Relaxed crystal structures

BaNd2In2O7 (P42/mnm), relaxed in HSE06:
{"group": "P4_2/mnm", "cell": {"a": 5.904, "c": 20.481}, "sites": [["Ba", "4f", 0.2404, 0.2404, 0], ["Nd", "8j", 0.2209, 0.2209, 0.1853], ["In", "8j", 0.2408, 0.2408, 0.397], ["O", "4e", 0, 0, 0.0914], ["O", "4e", 0, 0, 0.3641], ["O", "4g", 0.2983, 0.7017, 0], ["O", "8h", 0, 0.5, 0.1172], ["O", "8j", 0.3205, 0.3205, 0.2886]]}

Ba3NdInO6 (R-3c), relaxed in HSE06:
{"group": "R-3c", "cell": {"a": 10.508, "c": 12.077}, "sites": [["Ba", "18e", 0.3617, 0, 0.25], ["Nd", "6a", 0, 0, 0.25], ["In", "6b", 0, 0, 0], ["O", "36f", 0.174, 0.0197, 0.1139]]}

Ba2In2O5 (Pbam), relaxed in r2SCAN:
{"group": "Pbam", "cell": {"a": 6.064, "b": 11.948, "c": 4.064}, "sites": [["Ba", "4h", 0.2688, 0.3719, 0.5], ["In", "4g", 0.2461, 0.1294, 0], ["O", "4h", 0.3146, 0.0935, 0.5], ["O", "4g", 0.0314, 0.2658, 0], ["O", "2a", 0, 0, 0]]}

Nd2O3 (R-3c), relaxed in HSE06:
{"group": "R-3c", "cell": {"a": 6.074, "c": 15.618}, "sites": [["Nd", "12c", 0, 0, 0.3601], ["O", "18e", 0.2887, 0, 0.25]]}

Ba3In2O6 (R-3c), relaxed in HSE06:
{"group": "R-3c", "cell": {"a": 10.384, "c": 11.739}, "sites": [["Ba", "18e", 0.3612, 0, 0.25], ["In", "6a", 0, 0, 0.25], ["In", "6b", 0, 0, 0], ["O", "36f", 0.1693, 0.0208, 0.1202]]}

Ba3NdInO6 (R-3c), relaxed in HSE06:
{"group": "R-3c", "cell": {"a": 10.727, "c": 12.196}, "sites": [["Ba", "18e", 0.3463, 0, 0.25], ["In", "6a", 0, 0, 0.25], ["Nd", "6b", 0, 0, 0], ["O", "36f", 0.1757, 0.0313, 0.1279]]}

BaIn2O4 (Fd-3m), relaxed in HSE06:
{"group": "Fd-3m", "origin": 2, "cell": {"a": 9.633}, "sites": [["Ba", "8a", 0.125, 0.125, 0.125], ["In", "16d", 0.5, 0.5, 0.5], ["O", "32e", 0.2717, 0.2717, 0.2717]]}

NdInO3 (R3c), relaxed in r2SCAN:
{"group": "R3c", "cell": {"a": 5.808, "c": 14.504}, "sites": [["Nd", "6a", 0, 0, 0.289], ["In", "6a", 0, 0, 0.0167], ["O", "18b", 0.0693, 0.3561, 0.0842]]}

Nd2O3 (Ia-3), relaxed in HSE06:
{"group": "Ia-3", "cell": {"a": 11.118}, "sites": [["Nd", "8a", 0, 0, 0], ["Nd", "24d", 0.2811, 0, 0.25], ["O", "48e", 0.1004, 0.1404, 0.6288]]}
